Relaxed structures from a DFT study of CHCHCHCHCHC adsorbed on Rh(111)

They can include metastable forms and reference structures, such as a clean host or a free molecule. Learned potentials proposed many of the starting structures, and made any amorphous part.

A slab (C6H5Rh64), relaxed in rev-vdW-DF2 with the first 32 atoms held:
75
Lattice="10.7803 0 0 -5.3901 9.336 0 0 0 22.5" pbc="T T F"
Rh 0 1.556 6
Rh 2.695 1.556 6
Rh 5.39 1.556 6
Rh 8.085 1.556 6
Rh -1.347 3.89 6
Rh 1.347 3.89 6
Rh 4.043 3.89 6
Rh 6.738 3.89 6
Rh -2.695 6.224 6
Rh 0 6.224 6
Rh 2.695 6.224 6
Rh 5.39 6.224 6
Rh -4.043 8.558 6
Rh -1.348 8.558 6
Rh 1.348 8.558 6
Rh 4.043 8.558 6
Rh 1.347 0.778 8.2
Rh 4.043 0.778 8.2
Rh 6.738 0.778 8.2
Rh 9.433 0.778 8.2
Rh 0 3.112 8.2
Rh 2.695 3.112 8.2
Rh 5.39 3.112 8.2
Rh 8.085 3.112 8.2
Rh -1.347 5.446 8.2
Rh 1.347 5.446 8.2
Rh 4.043 5.446 8.2
Rh 6.738 5.446 8.2
Rh -2.695 7.78 8.2
Rh 0 7.78 8.2
Rh 2.695 7.78 8.2
Rh 5.39 7.78 8.2
Rh -0.001 0.015 10.379
Rh 2.691 0.019 10.374
Rh 5.389 0.009 10.362
Rh 8.089 0.001 10.363
Rh -1.338 2.342 10.37
Rh 1.336 2.339 10.352
Rh 6.735 2.341 10.364
Rh 4.033 2.351 10.373
Rh -0.004 4.667 10.352
Rh 2.689 4.661 10.382
Rh 5.361 4.658 10.393
Rh 8.08 4.668 10.356
Rh -1.337 7.004 10.374
Rh 1.351 6.999 10.366
Rh 4.025 6.997 10.39
Rh 6.721 7.007 10.36
Rh 5.436 1.546 12.523
Rh 8.106 1.56 12.536
Rh -1.423 3.914 12.521
Rh 6.747 3.895 12.533
Rh -2.705 6.239 12.522
Rh 5.409 6.242 12.52
Rh -4.041 8.537 12.524
Rh -1.349 8.563 12.528
Rh 1.35 8.595 12.521
Rh 4.044 8.581 12.537
Rh 2.749 1.537 12.557
Rh 1.29 3.957 12.613
Rh -0.058 6.272 12.562
Rh -0.01 1.558 12.683
Rh 4.109 3.879 12.738
Rh 2.715 6.258 12.656
C 1.377 2.402 13.806
C 1.412 5.332 14.074
C 2.495 2.155 14.649
H 0.524 5.793 14.584
C 2.674 5.527 14.711
C 3.629 3.081 14.778
C 3.727 4.515 14.775
H 4.506 2.592 15.219
H 4.652 4.887 15.23
H 2.516 1.271 15.297
H 2.781 6.357 15.424

A slab (C6H5Rh64), relaxed in rev-vdW-DF2 with the first 32 atoms held:
75
Lattice="10.7803 0 0 -5.3901 9.336 0 0 0 22.5" pbc="T T F"
Rh 0 1.556 6
Rh 2.695 1.556 6
Rh 5.39 1.556 6
Rh 8.085 1.556 6
Rh -1.347 3.89 6
Rh 1.347 3.89 6
Rh 4.043 3.89 6
Rh 6.738 3.89 6
Rh -2.695 6.224 6
Rh 0 6.224 6
Rh 2.695 6.224 6
Rh 5.39 6.224 6
Rh -4.043 8.558 6
Rh -1.348 8.558 6
Rh 1.348 8.558 6
Rh 4.043 8.558 6
Rh 1.347 0.778 8.2
Rh 4.043 0.778 8.2
Rh 6.738 0.778 8.2
Rh 9.433 0.778 8.2
Rh 0 3.112 8.2
Rh 2.695 3.112 8.2
Rh 5.39 3.112 8.2
Rh 8.085 3.112 8.2
Rh -1.347 5.446 8.2
Rh 1.347 5.446 8.2
Rh 4.043 5.446 8.2
Rh 6.738 5.446 8.2
Rh -2.695 7.78 8.2
Rh 0 7.78 8.2
Rh 2.695 7.78 8.2
Rh 5.39 7.78 8.2
Rh 1.339 2.334 10.343
Rh 0.004 0.01 10.379
Rh 2.696 0.015 10.385
Rh 5.389 0.005 10.368
Rh -1.338 2.342 10.37
Rh 6.732 2.339 10.366
Rh 4.034 2.355 10.38
Rh -0.011 4.681 10.356
Rh 2.685 4.664 10.377
Rh 5.36 4.656 10.394
Rh 8.081 4.669 10.36
Rh -1.351 7.008 10.364
Rh 1.346 6.992 10.38
Rh 4.036 7.001 10.368
Rh 6.728 7.006 10.362
Rh 2.697 9.335 10.364
Rh 5.427 1.551 12.53
Rh 8.1 1.553 12.54
Rh -1.43 3.906 12.522
Rh 6.733 3.89 12.536
Rh -2.693 6.23 12.527
Rh 5.411 6.239 12.514
Rh -4.034 8.529 12.531
Rh -1.328 8.536 12.537
Rh 1.349 8.587 12.528
Rh 4.047 8.575 12.531
Rh 2.751 1.537 12.567
Rh 1.274 3.942 12.578
Rh 2.716 6.254 12.588
Rh -0.019 1.543 12.67
Rh 0.013 6.236 12.688
Rh 4.072 3.904 12.761
C 1.361 2.385 13.79
C 0.992 5.175 14.173
C 2.332 5.621 14.571
C 2.472 2.227 14.658
C 3.457 4.692 14.749
C 3.511 3.256 14.808
H 0.241 4.924 14.942
H 4.331 5.174 15.2
H 2.401 6.519 15.208
H 2.542 1.359 15.326
H 4.401 2.875 15.323

A slab (C6H5Rh64), relaxed in rev-vdW-DF2 with the first 32 atoms held:
75
Lattice="10.7803 0 0 -5.3901 9.336 0 0 0 22.5" pbc="T T F"
Rh 0 1.556 6
Rh 2.695 1.556 6
Rh 5.39 1.556 6
Rh 8.085 1.556 6
Rh -1.347 3.89 6
Rh 1.347 3.89 6
Rh 4.043 3.89 6
Rh 6.738 3.89 6
Rh -2.695 6.224 6
Rh 0 6.224 6
Rh 2.695 6.224 6
Rh 5.39 6.224 6
Rh -4.043 8.558 6
Rh -1.348 8.558 6
Rh 1.348 8.558 6
Rh 4.043 8.558 6
Rh 1.347 0.778 8.2
Rh 4.043 0.778 8.2
Rh 6.738 0.778 8.2
Rh 9.433 0.778 8.2
Rh 0 3.112 8.2
Rh 2.695 3.112 8.2
Rh 5.39 3.112 8.2
Rh 8.085 3.112 8.2
Rh -1.347 5.446 8.2
Rh 1.347 5.446 8.2
Rh 4.043 5.446 8.2
Rh 6.738 5.446 8.2
Rh -2.695 7.78 8.2
Rh 0 7.78 8.2
Rh 2.695 7.78 8.2
Rh 5.39 7.78 8.2
Rh -1.348 7.009 10.341
Rh -0.002 0.006 10.361
Rh 2.712 0.002 10.388
Rh -1.349 2.339 10.357
Rh 1.351 2.343 10.375
Rh 4.04 2.334 10.368
Rh 6.727 2.332 10.357
Rh -2.695 4.683 10.368
Rh 0.002 4.669 10.37
Rh 2.684 4.673 10.37
Rh 5.378 4.676 10.36
Rh -4.042 7.008 10.365
Rh 1.331 7.007 10.367
Rh 4.029 7.008 10.37
Rh -0.002 9.321 10.396
Rh 2.669 9.326 10.386
Rh 0.004 1.591 12.527
Rh 2.682 1.588 12.539
Rh 5.388 1.591 12.528
Rh 8.085 1.569 12.518
Rh -1.396 3.848 12.526
Rh 4.075 3.878 12.533
Rh 6.731 3.898 12.522
Rh -2.75 6.231 12.547
Rh 5.384 6.232 12.523
Rh -4.075 8.594 12.526
Rh 4.068 8.584 12.515
Rh -0.073 6.193 12.642
Rh 2.746 6.245 12.582
Rh 1.344 3.899 12.699
Rh -1.379 8.584 12.651
Rh 1.39 8.604 12.725
C 1.3 5.509 13.856
C -1.193 7.026 14.091
H -2.035 6.492 14.604
C 2.086 6.362 14.671
C -0.725 8.219 14.718
C 1.865 7.813 14.775
C 0.677 8.622 14.774
H 6.215 0.278 15.216
H 2.733 8.327 15.202
H 2.858 5.945 15.329
H -1.391 8.739 15.421

A slab (C6H5Rh64), relaxed in rev-vdW-DF2 with the first 32 atoms held:
75
Lattice="10.7803 0 0 -5.3901 9.336 0 0 0 22.5" pbc="T T F"
Rh 0 1.556 6
Rh 2.695 1.556 6
Rh 5.39 1.556 6
Rh 8.085 1.556 6
Rh -1.347 3.89 6
Rh 1.347 3.89 6
Rh 4.043 3.89 6
Rh 6.738 3.89 6
Rh -2.695 6.224 6
Rh 0 6.224 6
Rh 2.695 6.224 6
Rh 5.39 6.224 6
Rh -4.043 8.558 6
Rh -1.348 8.558 6
Rh 1.348 8.558 6
Rh 4.043 8.558 6
Rh 1.347 0.778 8.2
Rh 4.043 0.778 8.2
Rh 6.738 0.778 8.2
Rh 9.433 0.778 8.2
Rh 0 3.112 8.2
Rh 2.695 3.112 8.2
Rh 5.39 3.112 8.2
Rh 8.085 3.112 8.2
Rh -1.347 5.446 8.2
Rh 1.347 5.446 8.2
Rh 4.043 5.446 8.2
Rh 6.738 5.446 8.2
Rh -2.695 7.78 8.2
Rh 0 7.78 8.2
Rh 2.695 7.78 8.2
Rh 5.39 7.78 8.2
Rh 2.692 0.011 10.359
Rh 5.39 0.022 10.377
Rh 8.077 0.007 10.362
Rh 10.773 0.001 10.359
Rh 1.348 2.337 10.362
Rh 4.056 2.345 10.398
Rh 6.729 2.343 10.38
Rh 9.414 2.332 10.365
Rh -0.004 4.666 10.356
Rh 2.711 4.659 10.382
Rh 5.384 4.666 10.369
Rh 8.067 4.66 10.378
Rh -1.358 7.003 10.355
Rh 1.352 7.01 10.357
Rh 4.04 6.996 10.368
Rh 6.738 6.994 10.357
Rh 2.641 1.532 12.521
Rh -0.006 1.555 12.526
Rh -1.317 3.914 12.518
Rh 1.309 3.902 12.525
Rh -2.664 6.249 12.528
Rh -0.005 6.23 12.522
Rh 2.65 6.255 12.522
Rh -1.367 8.536 12.512
Rh 1.346 8.536 12.516
Rh -4.055 8.562 12.53
Rh 4.035 8.58 12.534
Rh 8.104 1.576 12.621
Rh 5.395 6.3 12.594
Rh 5.351 1.471 12.674
Rh 3.952 3.877 12.709
Rh 6.798 3.878 12.724
C 5.476 4.807 13.825
C 7.33 2.612 14.227
C 6.309 1.671 14.652
C 4.882 1.826 14.743
C 4.078 3.038 14.835
C 4.48 4.406 14.757
H 8.096 2.922 14.955
H 6.684 0.758 15.136
H 4.37 0.955 15.164
H 3.103 2.876 15.307
H 3.88 5.163 15.273

A slab (C6H5Rh64), relaxed in rev-vdW-DF2 with the first 32 atoms held:
75
Lattice="10.7803 0 0 -5.3901 9.336 0 0 0 22.5" pbc="T T F"
Rh 0 1.556 6
Rh 2.695 1.556 6
Rh 5.39 1.556 6
Rh 8.085 1.556 6
Rh -1.347 3.89 6
Rh 1.347 3.89 6
Rh 4.043 3.89 6
Rh 6.738 3.89 6
Rh -2.695 6.224 6
Rh 0 6.224 6
Rh 2.695 6.224 6
Rh 5.39 6.224 6
Rh -4.043 8.558 6
Rh -1.348 8.558 6
Rh 1.348 8.558 6
Rh 4.043 8.558 6
Rh 1.347 0.778 8.2
Rh 4.043 0.778 8.2
Rh 6.738 0.778 8.2
Rh 9.433 0.778 8.2
Rh 0 3.112 8.2
Rh 2.695 3.112 8.2
Rh 5.39 3.112 8.2
Rh 8.085 3.112 8.2
Rh -1.347 5.446 8.2
Rh 1.347 5.446 8.2
Rh 4.043 5.446 8.2
Rh 6.738 5.446 8.2
Rh -2.695 7.78 8.2
Rh 0 7.78 8.2
Rh 2.695 7.78 8.2
Rh 5.39 7.78 8.2
Rh 4.035 2.338 10.347
Rh 2.683 4.665 10.342
Rh -0.002 0.017 10.374
Rh 2.701 0.013 10.372
Rh 5.391 0.014 10.376
Rh 8.079 0.02 10.381
Rh -1.356 2.348 10.351
Rh 1.346 2.337 10.377
Rh 6.743 2.34 10.39
Rh 5.399 4.648 10.381
Rh 8.071 4.649 10.394
Rh -0.002 4.663 10.36
Rh -1.358 7.002 10.359
Rh 1.339 7.015 10.366
Rh 4.041 7.003 10.36
Rh 6.733 6.998 10.368
Rh 1.329 3.941 12.509
Rh -2.702 6.231 12.529
Rh -0.012 6.232 12.534
Rh 2.679 6.238 12.532
Rh 5.38 6.239 12.531
Rh -4.036 8.548 12.532
Rh -1.346 8.525 12.527
Rh 1.349 8.547 12.534
Rh 4.042 8.527 12.521
Rh 0.026 1.518 12.581
Rh 2.66 1.529 12.634
Rh 5.42 1.531 12.576
Rh 8.089 1.538 12.65
Rh -1.314 3.928 12.609
Rh 3.994 3.971 12.563
Rh 6.721 3.912 12.769
C 3.982 2.404 13.763
C -1.316 2.483 14.009
H -0.395 1.989 14.482
C 5.105 2.237 14.619
C 8.205 2.28 14.669
C 5.932 3.46 14.78
C 7.345 3.477 14.793
H 5.409 4.352 15.142
H 7.841 4.378 15.173
H 5.193 1.405 15.329
H 8.079 1.46 15.39
